Relaxed structures from a DFT study of Al substituting for Co at the coincidence interface of Si-terminated CoSi2(111) with N-terminated WC-type TaN(0001)

They can include metastable forms and reference structures, such as a clean host or a free molecule. Learned potentials proposed many of the starting structures, and made any amorphous part.

A periodic cell (AlCo34N48Si70Ta36), relaxed in r2SCAN with the first 45 atoms held:
189
Lattice="9.3964 3.255 0 -7.5171 6.51 0 -0.7754 0.2275 25.0582" pbc="T T T"
Ta 1.243 6.477 20.294
Ta -1.62 7.061 20.345
Ta -4.402 7.584 20.32
Ta 0.317 9.251 20.282
Ta 0.34 1.654 20.4
Ta -2.516 2.176 20.389
Ta 5.021 3.206 20.403
Ta 2.19 3.766 20.399
Ta -0.641 4.386 20.411
Ta -3.502 4.877 20.402
Ta -6.312 5.417 20.385
Ta 4.037 5.917 20.4
N -1.221 1.073 21.616
N 5.325 4.849 21.649
N 1.466 8.096 21.562
N -2.223 3.815 21.657
N -5.101 4.271 21.656
N -0.349 6.086 21.668
N -5.903 7.038 21.727
N -1.121 8.677 21.718
N 3.455 2.626 21.77
N 0.604 3.313 21.799
N 2.375 5.402 21.755
N -3.159 6.54 21.75
Si 0.085 7.573 22.545
Si -4.241 7.507 22.83
Si 1.646 4.193 22.98
Si -0.588 0.895 23.198
Si -2.207 4.074 23.346
Si 5.314 4.475 23.313
Si 3.679 7.435 23.266
Co -2.213 6.383 23.612
Co -6.064 6.495 23.664
Co 6.92 2.899 23.793
Co 3.489 3.047 23.754
Co 1.75 6.306 23.801
Co -0.223 3.015 23.899
Co -4.011 3.235 24.411
Si -0.274 5.268 24.539
Si -4.089 5.486 24.519
Si 1.522 8.485 24.531
Si -2.158 1.924 24.7
Si 1.625 2.029 24.684
Si 3.479 5.184 24.723
Si -2.314 8.387 24.719
Si -1.363 6.019 0.985
Si 2.366 6.045 1.034
Si -5.197 6.064 0.994
Si 0.433 9.249 1.045
Si 0.503 2.777 1.106
Si 4.233 2.782 1.089
Si 6.111 5.923 1.456
Co -3.278 4.904 1.693
Co 0.49 4.96 1.782
Co 2.34 8.216 1.768
Co -1.364 1.638 1.893
Co 2.388 1.67 1.867
Co 4.198 4.916 1.92
Co -1.426 8.146 1.872
Si 0.522 0.589 2.636
Si -1.356 3.868 2.618
Si -3.283 7.054 2.628
Si 0.489 7.106 2.632
Si 4.198 7.14 2.615
Si 2.326 3.84 2.651
Si 6.121 3.776 2.669
Si -3.253 4.92 4.084
Si 0.52 4.941 4.117
Si 2.374 8.199 4.119
Si -1.364 1.672 4.184
Si 2.405 1.673 4.167
Si 4.258 4.914 4.197
Si -1.356 8.154 4.174
Co 0.516 0.606 4.929
Co 2.382 3.847 4.944
Co 6.152 3.818 4.927
Co -1.357 3.866 4.891
Co -3.231 7.066 4.917
Co 0.532 7.085 4.943
Co 4.25 7.108 4.895
Si -3.245 2.757 5.612
Si 4.273 2.742 5.684
Si 0.516 2.772 5.711
Si -5.131 6.015 5.658
Si -1.346 6.012 5.726
Si 2.397 6.007 5.741
Si 0.531 9.262 5.686
Si 0.528 0.624 7.217
Si -1.31 3.846 7.166
Si 2.437 3.842 7.222
Si 6.204 3.802 7.198
Si -3.205 7.13 7.2
Si 0.556 7.084 7.234
Si 4.257 7.066 7.18
Co -3.183 2.713 7.879
Co -5.12 6.037 7.947
Co 4.321 2.771 7.999
Co 0.564 9.249 7.99
Co 0.544 2.812 8.062
Co -1.34 6.003 8.104
Co 2.433 5.979 8.119
Si -3.273 4.871 8.409
Si 2.439 1.705 8.727
Si -1.3 1.644 8.757
Si 0.56 4.949 8.771
Si 4.374 4.937 8.79
Si -1.316 8.21 8.799
Si 2.44 8.177 8.775
Si -3.067 2.781 10.113
Si -5.077 6.097 10.216
Si 0.6 9.273 10.245
Si 0.545 2.755 10.319
Si 4.432 2.836 10.258
Si 2.589 5.985 10.405
Si -1.145 6.132 10.365
Co -3.089 5.044 10.534
Co 2.517 1.849 10.979
Co 2.444 8.178 11.049
Co -1.232 1.616 11.128
Co 4.68 4.988 11.123
Co -1.267 8.296 11.148
Si -3.172 7.039 11.582
Si 4.525 7.261 11.555
Si 0.752 0.588 11.666
Si -1.634 3.817 11.668
Si 0.505 7.268 11.969
Si 3.059 3.921 12.05
Al 0.728 4.702 12.126
Si 6.471 3.816 12.246
N -1.416 1.093 13.128
N -1.269 8.754 13.139
N -5.011 4.284 13.245
N 5.308 4.804 13.151
N 2.442 5.232 13.219
N -0.208 6.033 13.167
N -3.168 6.566 13.239
N -6.088 7.074 13.249
N 1.515 8.077 13.166
N 3.362 2.739 13.28
N -2.202 3.812 13.286
N 0.573 3.294 13.362
Ta 0.228 1.656 14.538
Ta -3.479 4.907 14.52
Ta -6.301 5.396 14.495
Ta 4.042 5.925 14.518
Ta -1.582 7.071 14.502
Ta -4.458 7.595 14.527
Ta 0.3 9.215 14.522
Ta -2.558 2.195 14.56
Ta 4.958 3.223 14.567
Ta -0.67 4.371 14.606
Ta 1.28 6.479 14.589
Ta 2.125 3.753 14.67
N -1.298 1.092 16.021
N -2.23 3.807 16.035
N -5.042 4.325 15.995
N 5.286 4.87 16.031
N -0.334 5.98 16.034
N -3.163 6.516 15.992
N -6.002 7.047 16.003
N 1.546 8.131 16
N -1.277 8.671 16.007
N 3.412 2.69 16.058
N 0.567 3.252 16.082
N 2.493 5.405 16.06
Ta -6.289 5.418 17.438
Ta 1.231 6.505 17.45
Ta -1.598 7.05 17.437
Ta -4.419 7.58 17.444
Ta 0.288 9.224 17.428
Ta 0.278 1.623 17.468
Ta -2.538 2.173 17.471
Ta 4.986 3.247 17.468
Ta 2.165 3.786 17.5
Ta -0.666 4.342 17.49
Ta -3.482 4.878 17.457
Ta 4.051 5.959 17.467
N 1.549 8.135 18.845
N -1.265 1.104 18.883
N 3.436 2.702 18.904
N 0.601 3.264 18.925
N -2.226 3.809 18.922
N -5.051 4.329 18.906
N 5.305 4.865 18.917
N 2.491 5.403 18.895
N -0.348 5.976 18.876
N -3.164 6.496 18.879
N -5.984 7.041 18.891
N -1.272 8.674 18.868

A periodic cell (Co35N48Si70Ta36), relaxed in r2SCAN with the first 45 atoms held:
189
Lattice="9.3964 3.255 0 -7.5171 6.51 0 -0.7754 0.2275 25.0582" pbc="T T T"
Ta 1.243 6.477 20.294
Ta -1.62 7.061 20.345
Ta -4.402 7.584 20.32
Ta 0.317 9.251 20.282
Ta 0.34 1.654 20.4
Ta -2.516 2.176 20.389
Ta 5.021 3.206 20.403
Ta 2.19 3.766 20.399
Ta -0.641 4.386 20.411
Ta -3.502 4.877 20.402
Ta -6.312 5.417 20.385
Ta 4.037 5.917 20.4
N -1.221 1.073 21.616
N 5.325 4.849 21.649
N 1.466 8.096 21.562
N -2.223 3.815 21.657
N -5.101 4.271 21.656
N -0.349 6.086 21.668
N -5.903 7.038 21.727
N -1.121 8.677 21.718
N 3.455 2.626 21.77
N 0.604 3.313 21.799
N 2.375 5.402 21.755
N -3.159 6.54 21.75
Si 0.085 7.573 22.545
Si -4.241 7.507 22.83
Si 1.646 4.193 22.98
Si -0.588 0.895 23.198
Si -2.207 4.074 23.346
Si 5.314 4.475 23.313
Si 3.679 7.435 23.266
Co -2.213 6.383 23.612
Co -6.064 6.495 23.664
Co 6.92 2.899 23.793
Co 3.489 3.047 23.754
Co 1.75 6.306 23.801
Co -0.223 3.015 23.899
Co -4.011 3.235 24.411
Si -0.274 5.268 24.539
Si -4.089 5.486 24.519
Si 1.522 8.485 24.531
Si -2.158 1.924 24.7
Si 1.625 2.029 24.684
Si 3.479 5.184 24.723
Si -2.314 8.387 24.719
Si -1.38 6.048 0.994
Si -5.208 6.089 0.995
Si 2.348 6.071 1.035
Si 0.48 2.809 1.106
Si 4.217 2.81 1.094
Si 0.42 9.278 1.052
Si 6.074 5.966 1.463
Co -3.294 4.948 1.71
Co 0.464 4.99 1.794
Co 2.329 8.244 1.772
Co -1.396 1.677 1.895
Co 2.361 1.704 1.867
Co 4.17 4.946 1.934
Co -1.444 8.19 1.879
Si 0.492 0.626 2.635
Si -1.387 3.902 2.643
Si -3.308 7.103 2.628
Si 0.469 7.146 2.618
Si 4.181 7.175 2.644
Si 6.093 3.827 2.699
Si 2.297 3.875 2.659
Si -3.288 4.986 4.106
Si 0.466 4.996 4.138
Si 2.356 8.256 4.123
Si -1.41 1.73 4.196
Si 2.349 1.742 4.171
Si 4.213 4.995 4.22
Si -1.4 8.25 4.188
Co 0.471 0.657 4.929
Co -1.416 3.904 4.932
Co -3.283 7.158 4.907
Co 0.5 7.168 4.912
Co 4.234 7.181 4.936
Co 2.328 3.912 4.955
Co 6.102 3.928 4.978
Si 0.467 2.825 5.733
Si 4.222 2.837 5.705
Si -5.169 6.098 5.686
Si -1.389 6.089 5.651
Si 2.357 6.084 5.736
Si 0.475 9.338 5.695
Si -3.292 2.844 5.769
Si 0.457 0.686 7.224
Si -1.361 3.902 7.224
Si 2.355 3.936 7.245
Si 0.525 7.199 7.21
Si 4.203 7.186 7.222
Si -3.275 7.263 7.185
Si 6.126 3.971 7.252
Co -1.355 6.134 7.933
Co 4.255 2.905 8.029
Co -5.18 6.152 7.993
Co 0.47 9.368 7.994
Co 0.504 2.834 8.074
Co 2.361 6.089 8.082
Co -3.297 2.878 8.161
Si -3.253 5.112 8.404
Si -1.369 1.745 8.838
Si 2.406 1.803 8.843
Si 0.473 5.007 8.82
Si -1.398 8.277 8.778
Si 2.346 8.265 8.782
Si 4.196 5.041 8.9
Si -5.181 6.127 10.241
Si -1.399 6.126 10.203
Si 0.438 9.274 10.227
Si 4.349 2.948 10.259
Si 0.548 2.819 10.362
Si 6.122 5.815 10.408
Si 2.31 6.039 10.393
Co -3.317 4.83 10.515
Co 0.318 4.986 11.119
Co -1.419 8.278 11.144
Co 2.291 8.271 11.073
Co -1.259 1.593 11.162
Co 2.661 1.862 11.205
Co 4.219 5.005 11.437
Si -1.612 3.854 11.641
Si -3.218 6.833 11.606
Si 4.287 7.271 11.594
Si 0.721 0.651 11.707
Si 0.406 7.157 11.956
Si 2.02 3.809 12.226
Si 6.456 3.796 12.229
N -1.393 1.055 13.147
N 5.307 4.761 13.145
N 1.487 8.058 13.103
N -1.299 8.729 13.117
N 3.268 2.685 13.238
N -0.23 5.985 13.152
N 0.689 3.268 13.349
N -2.158 3.802 13.275
N -5.017 4.296 13.273
N 2.509 5.235 13.253
N -3.175 6.496 13.275
N -6.091 7.055 13.267
Ta -2.542 2.175 14.548
Ta 4.933 3.196 14.537
Ta -3.461 4.862 14.535
Ta -6.303 5.382 14.499
Ta 4.066 5.901 14.519
Ta 1.289 6.466 14.535
Ta -1.577 7.044 14.494
Ta -4.446 7.568 14.527
Ta 0.291 9.19 14.502
Ta 0.234 1.636 14.552
Ta -0.619 4.355 14.551
Ta 2.174 3.759 14.715
N -1.295 1.078 16.014
N -2.209 3.79 16.021
N -5.037 4.314 15.999
N 5.295 4.853 16.023
N -0.324 5.96 16.006
N -3.154 6.492 15.997
N -5.999 7.038 16.005
N 1.547 8.119 15.988
N -1.278 8.657 15.993
N 3.426 2.668 16.066
N 0.584 3.24 16.081
N 2.509 5.411 16.064
Ta -6.287 5.408 17.436
Ta 1.234 6.498 17.437
Ta -1.591 7.037 17.429
Ta -4.413 7.567 17.447
Ta 0.289 9.212 17.419
Ta 0.282 1.616 17.469
Ta -2.532 2.163 17.465
Ta 4.995 3.237 17.462
Ta 2.173 3.779 17.51
Ta -0.657 4.333 17.475
Ta -3.473 4.866 17.457
Ta 4.058 5.952 17.469
N 1.55 8.129 18.841
N -1.263 1.097 18.88
N 3.441 2.696 18.905
N 0.603 3.26 18.925
N -2.219 3.804 18.918
N -5.048 4.325 18.906
N 5.309 4.859 18.914
N 2.493 5.402 18.894
N -0.344 5.97 18.87
N -3.159 6.489 18.879
N -5.982 7.036 18.892
N -1.269 8.667 18.864

A periodic cell (AlCo34N48Si70Ta36), relaxed in r2SCAN with the first 45 atoms held:
189
Lattice="9.3964 3.255 0 -7.5171 6.51 0 -0.7754 0.2275 25.0582" pbc="T T T"
Ta 1.243 6.477 20.294
Ta -1.62 7.061 20.345
Ta -4.402 7.584 20.32
Ta 0.317 9.251 20.282
Ta 0.34 1.654 20.4
Ta -2.516 2.176 20.389
Ta 5.021 3.206 20.403
Ta 2.19 3.766 20.399
Ta -0.641 4.386 20.411
Ta -3.502 4.877 20.402
Ta -6.312 5.417 20.385
Ta 4.037 5.917 20.4
N -1.221 1.073 21.616
N 5.325 4.849 21.649
N 1.466 8.096 21.562
N -2.223 3.815 21.657
N -5.101 4.271 21.656
N -0.349 6.086 21.668
N -5.903 7.038 21.727
N -1.121 8.677 21.718
N 3.455 2.626 21.77
N 0.604 3.313 21.799
N 2.375 5.402 21.755
N -3.159 6.54 21.75
Si 0.085 7.573 22.545
Si -4.241 7.507 22.83
Si 1.646 4.193 22.98
Si -0.588 0.895 23.198
Si -2.207 4.074 23.346
Si 5.314 4.475 23.313
Si 3.679 7.435 23.266
Co -2.213 6.383 23.612
Co -6.064 6.495 23.664
Co 6.92 2.899 23.793
Co 3.489 3.047 23.754
Co 1.75 6.306 23.801
Co -0.223 3.015 23.899
Co -4.011 3.235 24.411
Si -0.274 5.268 24.539
Si -4.089 5.486 24.519
Si 1.522 8.485 24.531
Si -2.158 1.924 24.7
Si 1.625 2.029 24.684
Si 3.479 5.184 24.723
Si -2.314 8.387 24.719
Si 7.907 2.759 1.046
Si -1.405 6.041 0.984
Si -5.232 6.079 0.985
Si 2.321 6.061 1.028
Si 0.448 2.794 1.103
Si 4.185 2.802 1.089
Si 6.024 5.951 1.456
Co -3.32 4.935 1.696
Co 0.431 4.975 1.775
Co 2.302 8.239 1.76
Co -1.441 1.662 1.886
Co 2.322 1.688 1.857
Co 4.129 4.931 1.934
Co -1.484 8.182 1.866
Si 0.444 0.615 2.636
Si -1.428 3.882 2.617
Si 2.255 3.856 2.649
Si -3.349 7.091 2.612
Si 0.432 7.136 2.567
Si 4.143 7.164 2.621
Si 6.045 3.812 2.699
Si 2.263 1.713 4.149
Si -3.354 4.96 4.073
Si 0.399 4.96 4.1
Si 2.295 8.251 4.103
Si -1.5 1.684 4.182
Si 4.128 4.966 4.209
Si -1.496 8.23 4.16
Co 0.425 7.153 4.835
Co 0.388 0.645 4.949
Co -1.49 3.851 4.898
Co 2.236 3.866 4.945
Co -3.387 7.132 4.894
Co 4.177 7.171 4.906
Co 6 3.886 4.992
Si -1.464 6.054 5.5
Si 2.283 6.072 5.626
Si 4.122 2.804 5.713
Si -5.27 6.07 5.705
Si 6.018 6.053 5.746
Si 0.386 9.314 5.67
Si 0.371 2.796 5.755
Si 0.43 7.208 7.107
Si 0.318 0.67 7.24
Si -1.516 3.848 7.165
Si 2.244 3.879 7.202
Si -3.46 7.227 7.157
Si 4.122 7.168 7.176
Si 5.981 3.913 7.27
Co -1.513 6.142 7.723
Co 2.307 6.07 7.92
Co 0.343 9.309 7.987
Co 4.065 2.824 8.092
Co -5.333 6.113 8.074
Co -3.411 2.837 8.163
Co 0.33 2.858 8.201
Si -3.353 5.081 8.329
Si 0.355 5.109 8.376
Si -1.554 8.202 8.723
Si 2.204 1.731 8.788
Si 4.083 4.969 8.845
Si 2.192 8.178 8.786
Si -1.541 1.642 8.86
Si -1.583 5.929 9.989
Si 2.176 5.906 10.182
Si 0.265 9.099 10.229
Si 4.154 2.818 10.336
Si -5.422 5.953 10.344
Co -3.455 4.648 10.417
Si 5.94 5.68 10.414
Si 0.342 2.416 10.456
Co 0.209 4.639 10.479
Co -1.602 8.024 11.029
Co 2.023 7.955 11.125
Co -1.548 1.385 11.201
Co 3.959 4.933 11.405
Si -1.704 3.739 11.552
Si -3.287 6.529 11.584
Si 0.102 6.603 11.617
Si 4.182 7.17 11.63
Al 2.393 1.733 11.955
Si 5.98 3.618 11.993
Si 1.478 4.255 12.146
Si -7.477 6.591 12.294
N 1.624 8.243 13.14
N -1.296 8.732 13.108
N -1.2 1.05 13.179
N -2.116 3.804 13.235
N 5.28 4.746 13.16
N 2.46 5.275 13.18
N -0.266 6.045 13.231
N -6.049 7.087 13.198
N 3.352 2.616 13.339
N 0.69 3.265 13.329
N -5.018 4.303 13.284
N -3.174 6.465 13.285
Ta -2.507 2.151 14.497
Ta -3.444 4.836 14.536
Ta 4.064 5.899 14.517
Ta 1.285 6.54 14.517
Ta -1.573 7.062 14.509
Ta 0.289 9.207 14.522
Ta 0.295 1.661 14.614
Ta 4.949 3.194 14.561
Ta -0.616 4.367 14.552
Ta -6.249 5.399 14.573
Ta -4.414 7.542 14.609
Ta 2.209 3.756 14.67
N -1.277 1.085 16.017
N -2.192 3.779 16.009
N -5.018 4.301 16.013
N 5.314 4.86 16.012
N 2.511 5.42 16.035
N -0.311 5.976 15.999
N -3.137 6.481 16.021
N 1.561 8.133 16.009
N -1.269 8.665 16.009
N 3.436 2.674 16.079
N 0.612 3.259 16.078
N -5.982 7.04 16.06
Ta 1.244 6.502 17.432
Ta -1.58 7.04 17.437
Ta 0.299 9.219 17.429
Ta 0.294 1.625 17.485
Ta -2.521 2.165 17.456
Ta 5.004 3.243 17.47
Ta 2.182 3.788 17.5
Ta -0.645 4.338 17.472
Ta -3.459 4.861 17.463
Ta -6.276 5.408 17.461
Ta 4.067 5.95 17.465
Ta -4.4 7.571 17.473
N 1.553 8.129 18.846
N -1.259 1.102 18.884
N 3.445 2.702 18.909
N 0.611 3.266 18.926
N -2.211 3.803 18.918
N -5.04 4.321 18.911
N 5.316 4.863 18.914
N 2.497 5.405 18.892
N -0.337 5.971 18.87
N -3.151 6.486 18.886
N -5.978 7.037 18.903
N -1.264 8.669 18.869

A periodic cell (AlCo34N48Si70Ta36), relaxed in r2SCAN with the first 45 atoms held:
189
Lattice="9.3964 3.255 0 -7.5171 6.51 0 -0.7754 0.2275 25.0582" pbc="T T T"
Ta 1.243 6.477 20.294
Ta -1.62 7.061 20.345
Ta -4.402 7.584 20.32
Ta 0.317 9.251 20.282
Ta 0.34 1.654 20.4
Ta -2.516 2.176 20.389
Ta 5.021 3.206 20.403
Ta 2.19 3.766 20.399
Ta -0.641 4.386 20.411
Ta -3.502 4.877 20.402
Ta -6.312 5.417 20.385
Ta 4.037 5.917 20.4
N -1.221 1.073 21.616
N 5.325 4.849 21.649
N 1.466 8.096 21.562
N -2.223 3.815 21.657
N -5.101 4.271 21.656
N -0.349 6.086 21.668
N -5.903 7.038 21.727
N -1.121 8.677 21.718
N 3.455 2.626 21.77
N 0.604 3.313 21.799
N 2.375 5.402 21.755
N -3.159 6.54 21.75
Si 0.085 7.573 22.545
Si -4.241 7.507 22.83
Si 1.646 4.193 22.98
Si -0.588 0.895 23.198
Si -2.207 4.074 23.346
Si 5.314 4.475 23.313
Si 3.679 7.435 23.266
Co -2.213 6.383 23.612
Co -6.064 6.495 23.664
Co 6.92 2.899 23.793
Co 3.489 3.047 23.754
Co 1.75 6.306 23.801
Co -0.223 3.015 23.899
Co -4.011 3.235 24.411
Si -0.274 5.268 24.539
Si -4.089 5.486 24.519
Si 1.522 8.485 24.531
Si -2.158 1.924 24.7
Si 1.625 2.029 24.684
Si 3.479 5.184 24.723
Si -2.314 8.387 24.719
Si -5.238 6.043 0.981
Si -1.408 6.008 0.979
Si 2.312 6.024 1.025
Si 0.377 9.238 1.045
Si 0.445 2.753 1.106
Si 4.177 2.767 1.087
Si 6.017 5.899 1.448
Co -3.321 4.889 1.682
Co 2.287 8.199 1.747
Co 0.425 4.932 1.775
Co -1.447 1.621 1.893
Co 2.319 1.64 1.858
Co 4.113 4.887 1.923
Co -1.498 8.139 1.863
Si 0.435 0.563 2.624
Si -1.435 3.837 2.622
Si -3.357 7.033 2.622
Si 0.416 7.088 2.556
Si 4.136 7.124 2.578
Si 2.245 3.801 2.655
Si 6.03 3.759 2.696
Si 2.249 1.613 4.15
Si -3.358 4.879 4.068
Si 0.379 4.873 4.105
Si 2.264 8.157 4.082
Si -1.527 1.607 4.19
Si 4.105 4.844 4.189
Si -1.53 8.131 4.154
Co 0.378 7.059 4.821
Co 4.16 7.054 4.837
Co 0.359 0.546 4.926
Co -1.497 3.783 4.912
Co -3.402 7.034 4.913
Co 2.224 3.751 4.952
Co 5.964 3.778 4.98
Si 2.253 5.977 5.539
Si -5.288 5.95 5.643
Si -1.502 5.967 5.618
Si 0.359 9.208 5.646
Si 4.094 2.678 5.75
Si 6.011 5.959 5.695
Si 0.348 2.687 5.757
Si 4.116 7.013 7.099
Si 0.34 7.057 7.082
Si 0.305 0.54 7.216
Si -1.523 3.748 7.19
Si 2.206 3.698 7.216
Si 5.941 3.747 7.24
Si -3.486 7.049 7.188
Co 2.229 5.954 7.783
Co -5.379 5.889 7.944
Co -1.533 6.01 7.915
Co 0.312 9.183 7.938
Co 5.989 5.95 8.059
Co 4.019 2.639 8.202
Co 0.327 2.684 8.185
Si -3.415 4.919 8.428
Si 0.348 4.922 8.47
Si 4.072 4.878 8.569
Si 2.125 8.039 8.706
Si -1.553 8.099 8.741
Si -1.585 1.521 8.819
Si 2.152 1.446 8.885
Si 2.209 5.829 9.984
Si -5.481 5.549 10.216
Si -1.47 5.566 10.186
Si 0.266 9.013 10.171
Si 5.844 5.508 10.322
Si 0.256 2.144 10.422
Si 4.019 2.171 10.462
Co -3.479 4.463 10.511
Co 0.556 4.335 10.59
Co 3.83 4.423 10.727
Co 1.909 7.751 11.145
Co 2.038 1.015 11.234
Co 7.714 4.497 11.182
Si -3.422 6.452 11.54
Si -1.657 3.525 11.561
Si 4.076 6.838 11.655
Al -0.813 7.4 11.814
Si 5.71 3.654 11.985
Si 2.041 3.099 12.084
Si 1.182 5.731 12.135
Si -7.451 6.556 12.235
N 1.629 8.24 13.146
N -1.289 8.749 13.086
N -1.178 1.022 13.152
N -2.089 3.779 13.22
N -5.021 4.263 13.233
N -0.216 6.078 13.178
N -3.131 6.505 13.229
N -6.01 7.051 13.17
N 3.328 2.776 13.308
N 0.731 3.264 13.314
N 5.333 4.788 13.277
N 2.424 5.449 13.322
Ta -2.486 2.157 14.509
Ta -0.596 4.37 14.54
Ta -3.426 4.851 14.497
Ta -6.228 5.412 14.544
Ta -1.581 7.069 14.538
Ta -4.407 7.582 14.523
Ta 0.294 9.226 14.527
Ta 0.311 1.658 14.569
Ta 4.956 3.225 14.588
Ta 4.078 5.938 14.554
Ta 1.26 6.59 14.635
Ta 2.185 3.839 14.679
N -1.262 1.094 16.015
N -2.185 3.793 15.997
N -5.002 4.322 16.013
N 5.325 4.871 16.035
N -0.323 5.981 16.029
N -3.142 6.502 15.989
N -5.956 7.059 16.025
N 1.572 8.174 16.034
N -1.268 8.68 16.017
N 3.429 2.704 16.064
N 0.613 3.27 16.07
N 2.51 5.452 16.079
Ta -1.584 7.051 17.445
Ta -4.397 7.587 17.449
Ta 0.304 9.235 17.436
Ta 0.302 1.635 17.472
Ta -2.513 2.177 17.459
Ta 5.003 3.255 17.476
Ta 2.183 3.8 17.505
Ta -0.644 4.345 17.473
Ta -3.454 4.874 17.451
Ta -6.264 5.427 17.455
Ta 4.074 5.966 17.48
Ta 1.243 6.519 17.464
N -1.252 1.109 18.884
N 3.444 2.706 18.907
N 0.612 3.27 18.925
N -2.21 3.81 18.917
N -5.036 4.332 18.911
N 5.32 4.869 18.918
N 2.5 5.411 18.9
N -0.342 5.975 18.876
N -3.154 6.494 18.88
N -5.972 7.047 18.897
N 1.559 8.143 18.852
N -1.264 8.676 18.871

A periodic cell (Co35N48Si70Ta36), relaxed in r2SCAN with the first 45 atoms held:
189
Lattice="9.3964 3.255 0 -7.5171 6.51 0 -0.7754 0.2275 25.0582" pbc="T T T"
Ta 1.243 6.477 20.294
Ta -1.62 7.061 20.345
Ta -4.402 7.584 20.32
Ta 0.317 9.251 20.282
Ta 0.34 1.654 20.4
Ta -2.516 2.176 20.389
Ta 5.021 3.206 20.403
Ta 2.19 3.766 20.399
Ta -0.641 4.386 20.411
Ta -3.502 4.877 20.402
Ta -6.312 5.417 20.385
Ta 4.037 5.917 20.4
N -1.221 1.073 21.616
N 5.325 4.849 21.649
N 1.466 8.096 21.562
N -2.223 3.815 21.657
N -5.101 4.271 21.656
N -0.349 6.086 21.668
N -5.903 7.038 21.727
N -1.121 8.677 21.718
N 3.455 2.626 21.77
N 0.604 3.313 21.799
N 2.375 5.402 21.755
N -3.159 6.54 21.75
Si 0.085 7.573 22.545
Si -4.241 7.507 22.83
Si 1.646 4.193 22.98
Si -0.588 0.895 23.198
Si -2.207 4.074 23.346
Si 5.314 4.475 23.313
Si 3.679 7.435 23.266
Co -2.213 6.383 23.612
Co -6.064 6.495 23.664
Co 6.92 2.899 23.793
Co 3.489 3.047 23.754
Co 1.75 6.306 23.801
Co -0.223 3.015 23.899
Co -4.011 3.235 24.411
Si -0.274 5.268 24.539
Si -4.089 5.486 24.519
Si 1.522 8.485 24.531
Si -2.158 1.924 24.7
Si 1.625 2.029 24.684
Si 3.479 5.184 24.723
Si -2.314 8.387 24.719
Si -1.385 6.022 0.988
Si 2.34 6.041 1.035
Si -5.213 6.061 0.993
Si 0.408 9.247 1.049
Si 0.468 2.77 1.11
Si 4.202 2.783 1.096
Si 6.063 5.919 1.458
Co -3.295 4.908 1.699
Co 0.455 4.951 1.785
Co 2.323 8.215 1.768
Co -1.407 1.628 1.904
Co 2.346 1.665 1.87
Co 4.155 4.911 1.941
Co -1.464 8.156 1.874
Si -1.397 3.85 2.635
Si -3.324 7.059 2.632
Si 0.455 7.11 2.586
Si 4.174 7.139 2.632
Si 0.478 0.584 2.663
Si 2.285 3.83 2.668
Si 6.072 3.782 2.711
Si -3.305 4.91 4.091
Si 0.446 4.912 4.121
Si 2.339 8.201 4.118
Si -1.442 1.629 4.205
Si 2.314 1.665 4.172
Si 4.174 4.915 4.224
Si -1.451 8.176 4.176
Co -1.432 3.799 4.926
Co -3.342 7.075 4.921
Co 0.475 7.1 4.86
Co 4.218 7.121 4.919
Co 0.452 0.585 4.985
Co 2.291 3.817 4.973
Co 6.048 3.832 5
Si -1.415 6.009 5.547
Si 2.333 6.015 5.672
Si 0.435 9.257 5.687
Si 0.441 2.731 5.789
Si 4.176 2.742 5.755
Si -5.212 6.008 5.761
Si 6.068 5.999 5.752
Si 0.495 7.129 7.145
Si -1.42 3.751 7.201
Si 2.318 3.793 7.249
Si -3.374 7.149 7.196
Si 4.173 7.086 7.196
Si 0.43 0.584 7.284
Si 6.034 3.834 7.287
Co -1.412 6.044 7.778
Co 2.367 5.987 7.979
Co 0.422 9.254 7.987
Co 4.144 2.733 8.137
Co 6.028 6.014 8.145
Co 0.437 2.737 8.235
Co -5.234 5.986 8.162
Si -3.235 4.983 8.33
Si 0.432 4.993 8.477
Si -1.471 8.127 8.75
Si 2.24 8.099 8.832
Si -1.481 1.601 8.86
Si 4.137 4.867 8.909
Si 2.32 1.63 8.966
Si -1.514 5.853 10.054
Si 0.326 9.139 10.208
Si 2.233 5.832 10.267
Si 4.151 2.66 10.436
Co -3.522 4.739 10.423
Si 5.991 5.717 10.393
Si -5.478 6.005 10.417
Si 0.427 2.321 10.515
Co 0.327 4.531 10.59
Co -1.451 7.981 11.06
Co -1.533 1.401 11.194
Co 1.978 7.925 11.179
Co 4.082 4.929 11.403
Co 2.423 1.53 11.538
Si -1.711 3.755 11.566
Si -3.275 6.656 11.584
Si 4.142 7.17 11.638
Si 0.185 6.475 11.674
Si 5.992 3.625 11.975
Si 1.887 3.83 12.186
Si -7.465 6.619 12.273
N 5.286 4.772 13.149
N -1.293 8.748 13.1
N -1.215 1.055 13.169
N 3.225 2.704 13.208
N -2.142 3.814 13.24
N 2.461 5.263 13.221
N -6.06 7.091 13.185
N 1.605 8.252 13.154
N -5.027 4.305 13.285
N -0.286 6.019 13.265
N -3.157 6.471 13.272
N 0.652 3.302 13.367
Ta -2.521 2.157 14.496
Ta 4.931 3.209 14.528
Ta -3.457 4.859 14.531
Ta 4.059 5.908 14.517
Ta 1.28 6.539 14.507
Ta -1.588 7.079 14.506
Ta -4.443 7.587 14.515
Ta 0.276 9.216 14.517
Ta 0.286 1.674 14.591
Ta -0.63 4.372 14.557
Ta -6.254 5.412 14.559
Ta 2.169 3.785 14.698
N -1.284 1.091 16.013
N -2.209 3.787 16.01
N -5.024 4.314 16.013
N 5.302 4.864 16.004
N 2.504 5.436 16.046
N -0.32 5.985 16
N -3.152 6.502 15.995
N -5.977 7.057 16.03
N 1.557 8.141 16
N -1.282 8.68 15.996
N 3.426 2.683 16.056
N 0.596 3.263 16.089
Ta 1.236 6.511 17.432
Ta -1.589 7.048 17.43
Ta -4.405 7.579 17.449
Ta 0.292 9.225 17.424
Ta 0.288 1.629 17.48
Ta -2.528 2.171 17.454
Ta 4.996 3.249 17.458
Ta 2.176 3.793 17.505
Ta -0.656 4.344 17.474
Ta -3.466 4.871 17.456
Ta -6.28 5.418 17.451
Ta 4.061 5.959 17.465
N 1.55 8.134 18.843
N -1.263 1.104 18.882
N 3.442 2.703 18.904
N 0.605 3.268 18.927
N -2.216 3.807 18.917
N -5.043 4.327 18.909
N 5.312 4.865 18.912
N 2.494 5.41 18.893
N -0.342 5.976 18.869
N -3.156 6.493 18.88
N -5.978 7.043 18.897
N -1.269 8.674 18.864
